Relaxed point defects in Pb3O4 (P42/mbc)

Each is one defect in a periodic cell, named by the atoms that it adds and removes. Nearby atoms may have rearranged, and its site needn't be the most stable one. Unless it was free, the lattice is the bulk crystal's, which may come from another functional.

One interstitial Na atom (NaO32Pb24, charge +1), relaxed in r2SCAN:
57
Lattice="0 8.9015 -6.6309 8.9015 0 -6.6309 -8.9015 0 -6.6309" pbc="T T T"
O -3.198 8.032 -16.593
Pb 1.467 7.574 -16.55
O -1.341 6.108 -15.003
Pb 0.038 4.45 -14.877
O 2.926 7.38 -14.878
Pb -4.381 8.867 -14.915
Pb 4.46 8.896 -14.889
O -1.017 3.364 -13.274
O -3.582 7.671 -13.251
O 0.866 5.618 -13.2
Pb 3.19 5.893 -13.231
Pb -5.771 5.957 -13.235
Pb -1.228 7.445 -13.204
O 5.337 7.733 -13.247
O 7.192 5.646 -11.679
O -2.899 1.567 -11.637
O 1.418 2.794 -11.554
Pb -0.039 4.403 -11.596
O -1.535 5.952 -11.57
O -5.95 7.419 -11.583
O 2.958 7.375 -11.584
Pb -4.372 8.876 -11.561
Pb 4.478 8.89 -11.578
Pb -5.882 3.166 -9.958
Pb 3.008 3.168 -10.022
O -7.681 5.236 -9.97
O 1.227 5.254 -9.962
Pb 1.459 7.587 -9.959
O 3.307 0.84 -9.926
Pb -1.429 1.288 -9.904
O -1.186 3.586 -9.89
O 7.722 3.565 -9.858
Pb -2.97 5.73 -9.89
O -3.187 8.071 -9.889
Pb 5.926 5.693 -9.823
O -2.867 1.48 -8.257
Pb 0.075 4.412 -8.278
O -1.449 5.937 -8.272
O 5.981 1.558 -8.192
O -7.255 2.995 -8.2
O 1.693 3.003 -8.216
O 2.878 7.462 -8.219
Pb -7.344 1.392 -6.667
Pb 1.302 1.421 -6.675
O -0.749 3.145 -6.661
O -5.158 1.238 -6.589
O 3.653 1.242 -6.588
Na 7.53 1.161 -6.605
Pb -3.088 2.988 -6.614
Pb 5.408 3.084 -6.608
O 0.794 5.62 -6.54
Pb -1.215 7.18 -6.501
O -2.844 1.496 -4.955
O 1.47 2.754 -4.884
Pb -0.001 4.309 -4.929
O 3.319 0.84 -3.272
Pb -1.442 1.26 -3.277

One interstitial Ni atom (NiO32Pb24, charge +2), loosely relaxed in r2SCAN:
57
Lattice="0 8.9015 -6.6309 8.9015 0 -6.6309 -8.9015 0 -6.6309" pbc="T T T"
Pb 1.448 7.588 -16.667
O -3.221 8.077 -16.59
Pb 0.084 4.505 -14.875
O -1.377 6.139 -14.916
O 2.83 7.505 -14.906
Pb -4.43 8.883 -14.928
O -0.791 3.293 -13.251
Pb -5.783 5.844 -13.294
Pb 3.162 5.996 -13.277
O -3.558 7.628 -13.309
O 5.232 7.729 -13.278
Pb 1.35 1.501 -13.232
O 0.821 5.758 -13.211
Pb -1.276 7.43 -13.189
O -2.971 1.541 -11.629
O 1.627 3.019 -11.631
Pb 0.053 4.48 -11.58
O 7.288 5.859 -11.596
O -1.507 5.999 -11.591
O -5.892 7.28 -11.597
O 2.886 7.438 -11.598
Pb -4.378 8.802 -11.625
O 3.365 0.885 -10.042
Pb -1.472 1.258 -9.992
Pb -5.88 3.171 -9.973
O -1.207 3.598 -9.988
O -7.689 5.272 -9.97
Pb -3.028 5.696 -9.967
Pb 3.028 3.204 -9.922
O 1.171 5.291 -9.866
Pb 1.448 7.626 -9.899
O -3.193 8.05 -9.94
O 7.719 3.602 -9.829
Pb 5.925 5.766 -9.834
Pb 4.443 0.016 -8.328
O -2.896 1.522 -8.256
O 5.908 1.574 -8.294
O 1.49 2.861 -8.31
Pb -0.063 4.36 -8.283
O -7.273 2.996 -8.234
O -1.695 5.753 -8.162
O 2.913 7.407 -8.239
Pb 1.423 1.438 -6.654
Pb -3.418 3.004 -6.664
O -5.183 1.204 -6.581
O 3.527 1.211 -6.64
Pb 5.802 3.056 -6.625
O 0.753 5.512 -6.615
Pb -1.344 7.328 -6.617
O -0.979 3.042 -6.531
Ni -1.066 1.151 -6.294
O -2.616 1.345 -5.211
Pb 4.44 0.009 -4.959
O 1.507 2.863 -4.973
Pb -0.052 4.372 -4.919
O 3.257 0.849 -3.287
Pb -1.385 1.276 -3.166

One interstitial Ni atom (NiO32Pb24, charge +4), loosely relaxed in r2SCAN:
57
Lattice="0 8.9015 -6.6309 8.9015 0 -6.6309 -8.9015 0 -6.6309" pbc="T T T"
Pb 1.437 7.586 -16.666
O -3.181 8.096 -16.597
Pb 0.088 4.519 -14.894
O -1.413 6.116 -14.931
O 2.829 7.507 -14.914
Pb -4.347 8.793 -14.897
Pb 1.393 1.546 -13.276
Pb -3.054 3.079 -13.265
O -0.742 3.29 -13.261
O 5.205 7.763 -13.25
Pb -5.786 5.819 -13.249
O 0.779 5.809 -13.219
Pb 3.12 6.064 -13.226
Pb -1.282 7.372 -13.193
O -3.555 7.58 -13.232
O 1.686 3.048 -11.655
O -2.969 1.592 -11.598
Pb 0.079 4.477 -11.583
O 7.203 5.79 -11.642
O -1.485 5.996 -11.56
O -5.954 7.347 -11.636
O 2.795 7.58 -11.614
Pb -4.413 8.83 -11.613
Pb -1.352 1.23 -10.104
O 3.352 0.903 -10.025
Pb -5.942 3.21 -10.037
O -1.191 3.557 -10.005
O -7.714 5.27 -10.022
Pb -3.04 5.733 -9.978
Pb 3.022 3.21 -9.887
O 1.175 5.296 -9.861
O -3.201 8.07 -9.95
O -5.493 0.933 -9.81
O 7.706 3.586 -9.814
Pb 5.887 5.751 -9.846
Pb 1.455 7.604 -9.819
Pb 4.44 0.034 -8.315
O 5.936 1.57 -8.291
O 1.444 2.827 -8.328
Pb -0.085 4.358 -8.297
O 3.027 7.288 -8.289
O -7.188 3.1 -8.21
O -1.716 5.764 -8.188
O -2.436 1.258 -7.957
O -5.115 1.195 -6.667
Pb 1.395 1.401 -6.69
Pb -3.464 3.051 -6.721
O 3.514 1.245 -6.643
O -1.033 3.072 -6.58
O 0.733 5.46 -6.604
Pb -1.385 7.307 -6.61
Ni -1.255 1.175 -6.44
O -2.704 1.417 -5.197
Pb 4.431 0.07 -4.939
O 1.344 2.702 -4.902
Pb -0.105 4.346 -4.924
Pb -1.4 1.268 -3.176

One interstitial Ni atom (NiO32Pb24), loosely relaxed in r2SCAN:
57
Lattice="0 8.9015 -6.6309 8.9015 0 -6.6309 -8.9015 0 -6.6309" pbc="T T T"
Pb 1.448 7.603 -16.599
O -3.217 8.071 -16.574
Pb 0.011 4.471 -14.924
O -1.517 5.999 -14.92
O 2.922 7.418 -14.937
Pb -4.428 8.881 -14.92
Pb 1.302 1.482 -13.274
O -0.804 3.254 -13.271
O 0.822 5.704 -13.262
Pb -5.777 5.893 -13.263
Pb 3.152 5.963 -13.266
Pb -1.301 7.433 -13.259
O -3.641 7.641 -13.268
O 5.27 7.694 -13.27
O -2.889 1.523 -11.598
O 1.547 2.945 -11.613
Pb 0.004 4.464 -11.608
O 7.271 5.924 -11.636
O -1.538 5.979 -11.623
O -5.975 7.384 -11.616
O 2.925 7.42 -11.598
Pb -4.428 8.886 -11.613
O 3.302 0.871 -9.976
Pb -5.924 3.191 -10.001
O -1.225 3.592 -9.992
O -7.712 5.29 -9.962
Pb -3.027 5.753 -9.967
O -3.217 8.076 -9.967
Pb -1.378 1.283 -9.941
Pb 2.974 3.192 -9.914
O 7.678 3.591 -9.901
O 1.19 5.29 -9.947
Pb 5.876 5.748 -9.922
Pb 1.448 7.604 -9.938
Pb 4.478 0.018 -8.302
O 6.007 1.524 -8.301
O 1.5 2.874 -8.284
O -7.335 2.964 -8.284
Pb -0.05 4.418 -8.282
O -1.604 5.955 -8.28
O 2.925 7.377 -8.288
O -2.752 1.427 -8.106
Ni -1.275 1.119 -6.632
O 3.647 1.218 -6.633
O -5.229 1.253 -6.634
Pb 1.345 1.374 -6.641
Pb 5.77 2.992 -6.634
Pb -3.383 3.054 -6.637
O -0.985 3.091 -6.637
O 0.804 5.649 -6.628
Pb -1.304 7.416 -6.627
O -2.752 1.436 -5.162
Pb 4.481 0.018 -4.969
O 1.486 2.859 -4.982
Pb -0.056 4.41 -4.988
O 3.302 0.87 -3.29
Pb -1.382 1.281 -3.323

One interstitial Ni atom (NiO32Pb24, charge +1, atomic moments summing to 1 μB), loosely relaxed in r2SCAN:
57
Lattice="0 8.9015 -6.6309 8.9015 0 -6.6309 -8.9015 0 -6.6309" pbc="T T T"
Pb 1.442 7.61 -16.619
O -3.217 8.067 -16.583
Pb 0.029 4.469 -14.925
O -1.505 5.989 -14.93
O 2.892 7.448 -14.927
Pb -4.416 8.869 -14.918
Pb 1.322 1.488 -13.277
O -0.801 3.253 -13.274
O 0.811 5.711 -13.261
Pb -5.765 5.889 -13.263
Pb 3.145 5.982 -13.263
Pb -1.304 7.392 -13.26
O -3.629 7.626 -13.268
O 5.26 7.717 -13.268
O -2.931 1.545 -11.603
O 1.564 2.961 -11.622
Pb 0.017 4.459 -11.61
O 7.283 5.879 -11.646
O -1.529 5.964 -11.616
O -5.969 7.381 -11.622
O 2.894 7.452 -11.606
Pb -4.413 8.873 -11.613
O 3.315 0.878 -9.99
Pb -1.406 1.267 -9.981
Pb -5.913 3.204 -9.999
O -1.211 3.587 -9.98
O -7.718 5.287 -9.988
Pb -3.023 5.737 -9.967
O -3.215 8.069 -9.954
Pb 2.985 3.202 -9.921
O 7.694 3.589 -9.913
O 1.182 5.284 -9.926
Pb 5.879 5.734 -9.921
Pb 1.441 7.606 -9.919
Pb 4.461 0.022 -8.306
O 5.966 1.542 -8.297
O 1.492 2.896 -8.289
O -7.309 2.989 -8.272
Pb -0.052 4.4 -8.294
O -1.595 5.903 -8.266
O 2.93 7.374 -8.282
O -2.73 1.421 -8.107
O -5.206 1.237 -6.632
Ni -1.227 1.178 -6.635
O 3.596 1.229 -6.632
Pb 1.382 1.393 -6.642
Pb -3.418 3.041 -6.637
Pb 5.778 3.02 -6.637
O -1.006 3.165 -6.64
O 0.78 5.574 -6.631
Pb -1.313 7.387 -6.627
O -2.724 1.425 -5.161
Pb 4.462 0.025 -4.963
O 1.476 2.879 -4.977
Pb -0.059 4.393 -4.978
O 3.315 0.879 -3.273
Pb -1.405 1.268 -3.281

One interstitial Ni atom (NiO32Pb24, charge +3, atomic moments summing to 1 μB), loosely relaxed in r2SCAN:
57
Lattice="0 8.9015 -6.6309 8.9015 0 -6.6309 -8.9015 0 -6.6309" pbc="T T T"
Pb 1.439 7.587 -16.678
O -3.197 8.064 -16.582
O -1.431 6.065 -14.958
Pb 0.079 4.485 -14.901
O 2.777 7.593 -14.869
Pb -4.373 8.82 -14.896
Pb 1.389 1.526 -13.254
O -0.758 3.275 -13.256
Pb 3.132 6.064 -13.26
O -3.543 7.594 -13.254
O 5.216 7.747 -13.261
Pb -3.081 3.065 -13.243
Pb -5.769 5.827 -13.249
O 0.774 5.779 -13.238
Pb -1.253 7.347 -13.24
O 7.22 5.811 -11.653
O -2.951 1.559 -11.599
O 1.67 3.035 -11.643
Pb 0.066 4.475 -11.592
O -1.485 6.015 -11.567
O -5.885 7.308 -11.586
O 2.841 7.526 -11.594
Pb -4.366 8.822 -11.602
Pb -1.395 1.253 -10.061
O 3.382 0.92 -10.039
Pb -5.919 3.205 -10.015
O -1.193 3.575 -10.008
O -7.702 5.257 -10.007
Pb -3.03 5.726 -9.976
Pb 3 3.214 -9.878
O 1.18 5.273 -9.866
Pb 5.892 5.728 -9.875
O -3.206 8.056 -9.911
O 7.698 3.596 -9.846
Pb 1.448 7.6 -9.841
Pb 4.435 0.052 -8.305
O 5.926 1.58 -8.278
O 1.439 2.802 -8.311
Pb -0.082 4.363 -8.29
O 2.981 7.332 -8.253
O -7.214 3.05 -8.218
O -1.686 5.799 -8.206
O -2.63 1.372 -8.038
O -5.135 1.195 -6.616
Ni -1.312 1.187 -6.609
O 3.566 1.27 -6.604
Pb 1.436 1.389 -6.632
Pb -3.472 3.047 -6.625
O -1.026 3.103 -6.62
O 0.76 5.487 -6.613
Pb -1.374 7.331 -6.622
O -2.628 1.377 -5.186
Pb 4.448 0.04 -4.931
O 1.386 2.758 -4.905
Pb -0.092 4.358 -4.947
O 3.375 0.905 -3.202
Pb -1.39 1.273 -3.157
